Relaxed structures from a DFT study of the etch step (*O)2Si(OH)2 + H2O(g) → (*O)Si(OH)3 + *OH (H2O breaking the Si-O back bond; once the site has reacted with 1 H2O) on amorphous SiO2 with 4.1 OH per nm²

They can include metastable forms, forms that only their symmetry keeps from distorting, and reference structures, such as a clean host or a free molecule. Many lattices were held, and may come from another functional. Learned potentials proposed many of the starting structures, and made any amorphous part.

A slab (16 H, 62 O and 29 Si atoms), relaxed in r2SCAN+rVV10 with the first 34 atoms held:
107
Lattice="12.0481 0 0 -0.1842 12.0409 0 0 0 25" pbc="T T F"
H 6.5 8.5 6
H 1.4 2.37 6.22
H 5.89 4.25 6.19
H 11.44 11.55 6.24
O 0.27 11.59 6.62
O 0.77 2.23 6.93
O 8.16 3.64 7.09
H 10.63 4.23 7.21
Si 6.61 3.96 7.44
Si 6.57 8.68 7.45
Si 0.77 0.76 7.65
O 7.19 10.18 7.74
H 2.94 4.14 7.88
Si 9.44 3.98 8.03
O 7.55 7.55 8.09
O 5.08 8.57 8.09
O 2.24 0.4 8.21
O 5.94 2.67 8.15
O 6.49 5.18 8.48
O 9.14 0.08 8.7
O 11.7 0.87 8.78
O 9.07 5.37 8.81
O 3.88 10.75 8.88
O 9.7 2.68 8.95
Si 7.65 6.18 8.97
Si 7.95 10.88 9
Si 10.2 1.18 9.3
Si 4.28 9.27 9.31
Si 3.33 0.06 9.35
O 8.81 9.66 9.65
O 2.97 8.44 9.83
O 6.86 11.43 10.1
O 5.33 9.28 10.56
O 2.31 11.82 10.69
Si 2.986 4.282 9.336
O 2.907 5.872 9.508
O 4.468 1.168 9.657
Si 5.349 2.523 9.663
O 4.378 3.765 9.977
O 1.807 3.535 10.16
O 7.35 6.446 10.536
Si 2.911 7.031 10.601
O 6.504 2.609 10.807
O 10.28 1.035 10.899
Si 9.184 9.492 11.214
O 1.553 6.972 11.445
O 11.687 3.168 11.453
O 4.265 6.981 11.502
O 10.636 10.09 11.477
O 9.002 3.148 11.745
Si 1.239 3.269 11.66
O 9.077 7.96 11.715
Si 7.057 11.476 11.709
Si 10.403 2.312 11.9
Si 5.031 8.367 11.901
Si 7.572 2.422 12.009
Si 7.727 7.066 11.977
O 7.903 0.841 12.101
O 8.103 10.309 12.109
Si 1.988 0.258 12.15
O 1.932 1.899 12.244
H 10.801 6.748 12.212
O 11.33 5.952 12.368
O 0.304 11.788 12.395
O 6.476 7.97 12.512
O 1.488 4.582 12.619
Si 0.879 6.106 12.632
O 5.797 11.294 12.71
Si 11.319 10.647 12.835
O 3.994 9.144 12.862
O 8.099 5.983 13.091
O 2.721 11.518 13.242
O 10.679 1.85 13.401
O -0.021 9.323 13.427
O 7.069 2.791 13.508
H 10.522 4.658 13.717
Si 3.309 10.16 13.929
O 10.239 11.308 13.852
O 1.163 6.969 13.98
H 7.731 10.12 14.073
Si 5.878 11.268 14.368
Si 10.277 0.766 14.529
O 9.9 4.592 14.455
Si 8.895 5.858 14.515
Si 0.827 8.475 14.514
O 9.675 7.282 14.748
Si 7.329 1.876 14.841
O 2.19 9.328 14.763
O 7.145 10.341 14.814
O 6.179 0.735 14.935
O 8.725 1.067 14.91
O 4.494 10.644 14.919
O 11.267 0.953 15.762
O 7.906 5.663 15.779
O -0.101 8.327 15.831
H 7.54 4.767 15.899
H 8.732 9.565 16.028
O 7.191 2.945 16.066
Si 10.372 7.965 16.057
O 9.631 9.395 16.34
H 11.246 0.352 16.55
H 7.44 2.634 16.94
O 10.32 6.97 17.331
H 9.509 6.458 17.426
H 10.458 10.579 17.391
O 10.933 11.325 17.808
H 11.77 10.96 18.113

A slab (16 H, 62 O and 29 Si atoms), relaxed in r2SCAN+rVV10 with the first 34 atoms held:
107
Lattice="12.0481 0 0 -0.1842 12.0409 0 0 0 25" pbc="T T F"
H 6.5 8.5 6
H 1.4 2.37 6.22
H 5.89 4.25 6.19
H 11.44 11.55 6.24
O 0.27 11.59 6.62
O 0.77 2.23 6.93
O 8.16 3.64 7.09
H 10.63 4.23 7.21
Si 6.61 3.96 7.44
Si 6.57 8.68 7.45
Si 0.77 0.76 7.65
O 7.19 10.18 7.74
H 2.94 4.14 7.88
Si 9.44 3.98 8.03
O 7.55 7.55 8.09
O 5.08 8.57 8.09
O 2.24 0.4 8.21
O 5.94 2.67 8.15
O 6.49 5.18 8.48
O 9.14 0.08 8.7
O 11.7 0.87 8.78
O 9.07 5.37 8.81
O 3.88 10.75 8.88
O 9.7 2.68 8.95
Si 7.65 6.18 8.97
Si 7.95 10.88 9
Si 10.2 1.18 9.3
Si 4.28 9.27 9.31
Si 3.33 0.06 9.35
O 8.81 9.66 9.65
O 2.97 8.44 9.83
O 6.86 11.43 10.1
O 5.33 9.28 10.56
O 2.31 11.82 10.69
Si 2.976 4.29 9.338
O 2.876 5.876 9.537
O 4.46 1.174 9.657
Si 5.339 2.53 9.657
O 4.371 3.775 9.971
O 1.804 3.529 10.16
O 7.305 6.462 10.515
Si 2.882 7.043 10.624
O 6.494 2.623 10.797
O 10.293 1.049 10.905
Si 9.199 9.47 11.215
O 11.657 3.221 11.42
O 1.518 6.987 11.469
O 4.234 6.996 11.53
O 10.683 9.981 11.526
O 8.989 3.166 11.733
Si 1.208 3.288 11.651
O 9.056 7.934 11.708
Si 7.088 11.469 11.718
Si 10.394 2.348 11.882
Si 5.03 8.375 11.899
Si 7.559 2.439 11.994
Si 7.698 7.06 11.954
Si 1.981 0.252 12.15
O 7.894 0.861 12.1
O 8.153 10.329 12.087
O 1.833 1.887 12.236
H 10.762 6.747 12.324
O 11.299 5.958 12.49
O 6.464 7.962 12.524
O 0.369 11.638 12.477
O 1.468 4.593 12.621
Si 0.858 6.123 12.674
O 5.85 11.274 12.744
O 4.02 9.198 12.835
Si 11.308 10.559 12.907
O 8.04 5.9 13.001
O 2.82 11.627 13.216
O 10.689 1.914 13.401
O 7.06 2.841 13.489
O 11.857 9.259 13.692
O 10.195 11.356 13.788
Si 3.335 10.23 13.877
H 10.367 4.641 13.994
O 1.17 6.976 14.022
Si 5.868 11.304 14.395
Si 10.246 0.788 14.469
Si 8.597 5.811 14.528
O 9.656 4.595 14.647
Si 0.882 8.47 14.633
O 2.197 9.411 14.643
Si 7.311 1.917 14.813
O 6.151 0.799 14.879
O 8.717 1.123 14.891
O 9.245 7.268 14.883
O 4.482 10.675 14.925
O 7.096 10.431 14.985
H 6.884 9.661 15.548
H 8.93 10.244 15.475
O 7.4 5.593 15.602
O 11.21 0.885 15.762
H 7.163 4.665 15.802
O 9.531 9.718 16.031
O 7.169 2.937 16.082
Si 9.054 8.188 16.211
O 0.448 8.364 16.172
H 11.347 0.07 16.254
H 7.042 7.346 16.494
H 11.74 7.845 16.482
O 7.464 8.213 16.619
H 7.716 2.737 16.846
O 10.038 7.493 17.322
H 10.084 7.912 18.185

A slab (16 H, 62 O and 29 Si atoms), relaxed in r2SCAN+rVV10 with the first 34 atoms held:
107
Lattice="12.0481 0 0 -0.1842 12.0409 0 0 0 25" pbc="T T F"
H 6.5 8.5 6
H 1.4 2.37 6.22
H 5.89 4.25 6.19
H 11.44 11.55 6.24
O 0.27 11.59 6.62
O 0.77 2.23 6.93
O 8.16 3.64 7.09
H 10.63 4.23 7.21
Si 6.61 3.96 7.44
Si 6.57 8.68 7.45
Si 0.77 0.76 7.65
O 7.19 10.18 7.74
H 2.94 4.14 7.88
Si 9.44 3.98 8.03
O 7.55 7.55 8.09
O 5.08 8.57 8.09
O 2.24 0.4 8.21
O 5.94 2.67 8.15
O 6.49 5.18 8.48
O 9.14 0.08 8.7
O 11.7 0.87 8.78
O 9.07 5.37 8.81
O 3.88 10.75 8.88
O 9.7 2.68 8.95
Si 7.65 6.18 8.97
Si 7.95 10.88 9
Si 10.2 1.18 9.3
Si 4.28 9.27 9.31
Si 3.33 0.06 9.35
O 8.81 9.66 9.65
O 2.97 8.44 9.83
O 6.86 11.43 10.1
O 5.33 9.28 10.56
O 2.31 11.82 10.69
Si 2.972 4.29 9.339
O 2.864 5.874 9.541
O 4.459 1.175 9.657
Si 5.338 2.531 9.656
O 4.37 3.777 9.97
O 1.803 3.525 10.163
O 7.297 6.464 10.511
Si 2.884 7.043 10.626
O 6.491 2.624 10.799
O 10.292 1.049 10.906
Si 9.198 9.466 11.216
O 11.654 3.223 11.425
O 1.529 6.996 11.484
O 4.241 6.992 11.523
O 10.682 9.974 11.534
O 8.987 3.165 11.733
Si 1.205 3.288 11.654
O 9.052 7.927 11.706
Si 7.088 11.466 11.717
Si 10.392 2.347 11.885
Si 5.031 8.373 11.897
Si 7.558 2.438 11.994
Si 7.691 7.057 11.952
O 7.89 0.86 12.102
O 8.154 10.327 12.086
Si 1.98 0.249 12.152
O 1.825 1.884 12.238
H 10.769 6.758 12.307
O 11.301 5.965 12.47
O 6.464 7.964 12.525
O 0.371 11.627 12.484
O 1.464 4.595 12.623
Si 0.86 6.128 12.68
O 5.85 11.266 12.742
O 4.016 9.196 12.826
Si 11.304 10.555 12.916
O 8.013 5.882 12.99
O 2.827 11.629 13.214
O 10.685 1.911 13.403
O 7.064 2.841 13.492
O 11.84 9.256 13.711
O 10.189 11.356 13.794
H 10.414 4.743 13.932
Si 3.336 10.227 13.87
O 1.15 6.974 14.035
Si 5.872 11.286 14.393
Si 10.241 0.79 14.475
Si 8.608 5.825 14.503
O 9.729 4.665 14.613
Si 0.874 8.473 14.648
O 2.194 9.407 14.624
Si 7.299 1.906 14.809
O 9.193 7.313 14.829
O 6.148 0.781 14.88
O 8.71 1.122 14.892
O 4.485 10.658 14.922
O 7.108 10.42 14.972
H 9.034 10.23 15.42
O 7.469 5.57 15.631
H 6.91 9.671 15.567
O 11.207 0.891 15.765
H 7.231 4.639 15.822
O 9.577 9.708 16.033
O 7.133 2.935 16.068
Si 9.06 8.195 16.198
O 0.484 8.384 16.194
H 11.318 0.089 16.285
H 7.037 7.366 16.484
H 11.722 7.999 16.561
O 7.478 8.218 16.632
H 7.374 2.599 16.935
O 10.079 7.574 17.322
H 9.998 6.64 17.533

A slab (16 H, 62 O and 29 Si atoms), relaxed in r2SCAN+rVV10 with the first 34 atoms held:
107
Lattice="12.0481 0 0 -0.1842 12.0409 0 0 0 25" pbc="T T F"
H 6.5 8.5 6
H 1.4 2.37 6.22
H 5.89 4.25 6.19
H 11.44 11.55 6.24
O 0.27 11.59 6.62
O 0.77 2.23 6.93
O 8.16 3.64 7.09
H 10.63 4.23 7.21
Si 6.61 3.96 7.44
Si 6.57 8.68 7.45
Si 0.77 0.76 7.65
O 7.19 10.18 7.74
H 2.94 4.14 7.88
Si 9.44 3.98 8.03
O 7.55 7.55 8.09
O 5.08 8.57 8.09
O 2.24 0.4 8.21
O 5.94 2.67 8.15
O 6.49 5.18 8.48
O 9.14 0.08 8.7
O 11.7 0.87 8.78
O 9.07 5.37 8.81
O 3.88 10.75 8.88
O 9.7 2.68 8.95
Si 7.65 6.18 8.97
Si 7.95 10.88 9
Si 10.2 1.18 9.3
Si 4.28 9.27 9.31
Si 3.33 0.06 9.35
O 8.81 9.66 9.65
O 2.97 8.44 9.83
O 6.86 11.43 10.1
O 5.33 9.28 10.56
O 2.31 11.82 10.69
Si 2.982 4.282 9.337
O 2.886 5.87 9.519
O 4.462 1.172 9.658
Si 5.348 2.526 9.662
O 4.375 3.769 9.975
O 1.806 3.525 10.159
O 7.311 6.455 10.521
Si 2.888 7.034 10.607
O 6.503 2.614 10.804
O 10.293 1.048 10.903
Si 9.193 9.468 11.217
O 11.665 3.211 11.438
O 1.513 6.968 11.439
O 4.236 6.985 11.517
O 10.664 10.012 11.548
Si 1.218 3.277 11.652
O 9.062 7.927 11.691
Si 7.081 11.458 11.717
O 8.992 3.15 11.775
Si 10.401 2.333 11.899
Si 5.019 8.371 11.89
Si 7.557 2.42 12.015
Si 7.691 7.065 11.963
O 7.896 0.843 12.102
O 8.15 10.321 12.093
Si 1.996 0.251 12.155
O 1.858 1.884 12.24
H 10.804 6.739 12.257
O 6.46 7.996 12.506
O 0.37 11.657 12.478
O 1.497 4.581 12.618
O 11.332 5.989 12.566
Si 0.903 6.108 12.67
O 5.836 11.25 12.733
O 3.976 9.175 12.814
Si 11.333 10.563 12.914
O 7.987 5.946 13.061
O 2.818 11.611 13.233
O 10.718 1.842 13.39
O 7.039 2.793 13.508
O -0.115 9.234 13.621
Si 3.368 10.221 13.883
O 10.29 11.292 13.945
O 1.296 6.966 14.001
H 10.383 5.413 14.214
Si 5.944 11.237 14.391
Si 10.284 0.787 14.532
Si 0.942 8.444 14.57
Si 8.358 6.158 14.653
O 2.226 9.423 14.703
H 7.38 9.489 14.676
Si 7.321 1.882 14.838
O 8.473 7.79 14.792
O 6.212 0.714 14.93
O 8.75 1.135 14.893
O 9.745 5.366 14.943
O 7.218 10.415 14.926
O 4.539 10.623 14.912
H 8.985 8.166 15.528
O 7.2 5.652 15.643
H 9.835 10.123 15.598
O 11.187 0.977 15.84
H 7.115 4.696 15.795
O 0.296 8.262 16.038
O 7.17 2.92 16.083
H 11.661 0.216 16.223
O 9.962 9.535 16.36
O 0.162 10.779 16.838
H 7.639 2.703 16.893
Si 11.473 9.305 16.92
H 1.124 10.784 16.864
O 11.404 8.677 18.403
H 10.776 9.05 19.025

A slab (16 H, 62 O and 29 Si atoms), relaxed in r2SCAN+rVV10 with the first 34 atoms held:
107
Lattice="12.0481 0 0 -0.1842 12.0409 0 0 0 25" pbc="T T F"
H 6.5 8.5 6
H 1.4 2.37 6.22
H 5.89 4.25 6.19
H 11.44 11.55 6.24
O 0.27 11.59 6.62
O 0.77 2.23 6.93
O 8.16 3.64 7.09
H 10.63 4.23 7.21
Si 6.61 3.96 7.44
Si 6.57 8.68 7.45
Si 0.77 0.76 7.65
O 7.19 10.18 7.74
H 2.94 4.14 7.88
Si 9.44 3.98 8.03
O 7.55 7.55 8.09
O 5.08 8.57 8.09
O 2.24 0.4 8.21
O 5.94 2.67 8.15
O 6.49 5.18 8.48
O 9.14 0.08 8.7
O 11.7 0.87 8.78
O 9.07 5.37 8.81
O 3.88 10.75 8.88
O 9.7 2.68 8.95
Si 7.65 6.18 8.97
Si 7.95 10.88 9
Si 10.2 1.18 9.3
Si 4.28 9.27 9.31
Si 3.33 0.06 9.35
O 8.81 9.66 9.65
O 2.97 8.44 9.83
O 6.86 11.43 10.1
O 5.33 9.28 10.56
O 2.31 11.82 10.69
Si 2.976 4.286 9.338
O 2.877 5.874 9.526
O 4.462 1.173 9.657
Si 5.343 2.529 9.661
O 4.372 3.772 9.972
O 1.805 3.531 10.166
O 7.314 6.449 10.522
Si 2.887 7.037 10.614
O 6.49 2.618 10.811
O 10.295 1.054 10.905
Si 9.194 9.47 11.215
O 11.67 3.207 11.45
O 1.523 6.979 11.462
O 4.241 6.987 11.517
O 10.671 10.007 11.514
O 8.989 3.167 11.735
Si 1.222 3.282 11.662
O 9.061 7.93 11.697
Si 7.084 11.465 11.714
Si 10.393 2.345 11.897
Si 5.023 8.372 11.893
Si 7.566 2.428 12.002
Si 7.696 7.06 11.961
O 7.903 0.85 12.092
O 8.148 10.323 12.093
Si 1.992 0.255 12.153
O 1.871 1.89 12.244
H 10.804 6.743 12.224
O 11.322 5.986 12.533
O 6.463 7.985 12.511
O 0.357 11.679 12.455
O 1.492 4.589 12.628
Si 0.891 6.116 12.68
O 5.84 11.275 12.735
O 3.99 9.18 12.82
Si 11.323 10.575 12.884
O 8 5.947 13.068
O 2.803 11.6 13.232
O 10.648 1.893 13.414
O 7.089 2.799 13.511
O -0.113 9.257 13.592
O 10.243 11.316 13.846
Si 3.349 10.211 13.887
O 1.234 6.969 14.024
H 10.394 5.519 14.201
Si 5.905 11.27 14.39
Si 10.278 0.764 14.51
Si 0.903 8.465 14.58
Si 8.349 6.195 14.662
O 2.222 9.396 14.695
Si 7.336 1.872 14.832
H 7.681 8.391 14.835
O 6.174 0.752 14.918
O 8.718 1.024 14.899
O 8.466 7.82 14.885
O 7.101 10.324 14.945
O 4.524 10.628 14.912
O 9.79 5.526 14.961
H 8 10.676 14.993
O 7.2 5.647 15.637
O 11.228 0.945 15.783
H 7.129 4.688 15.781
H 9.462 8.797 15.891
O 0.242 8.315 16.038
O 7.234 2.92 16.072
H 11.532 0.162 16.282
O 9.912 9.512 16.392
H 7.608 2.658 16.917
Si 11.374 9.259 17.007
O -0.06 10.781 17.11
H 0.717 10.898 17.661
O 11.434 8.618 18.497
H 11.547 7.668 18.567
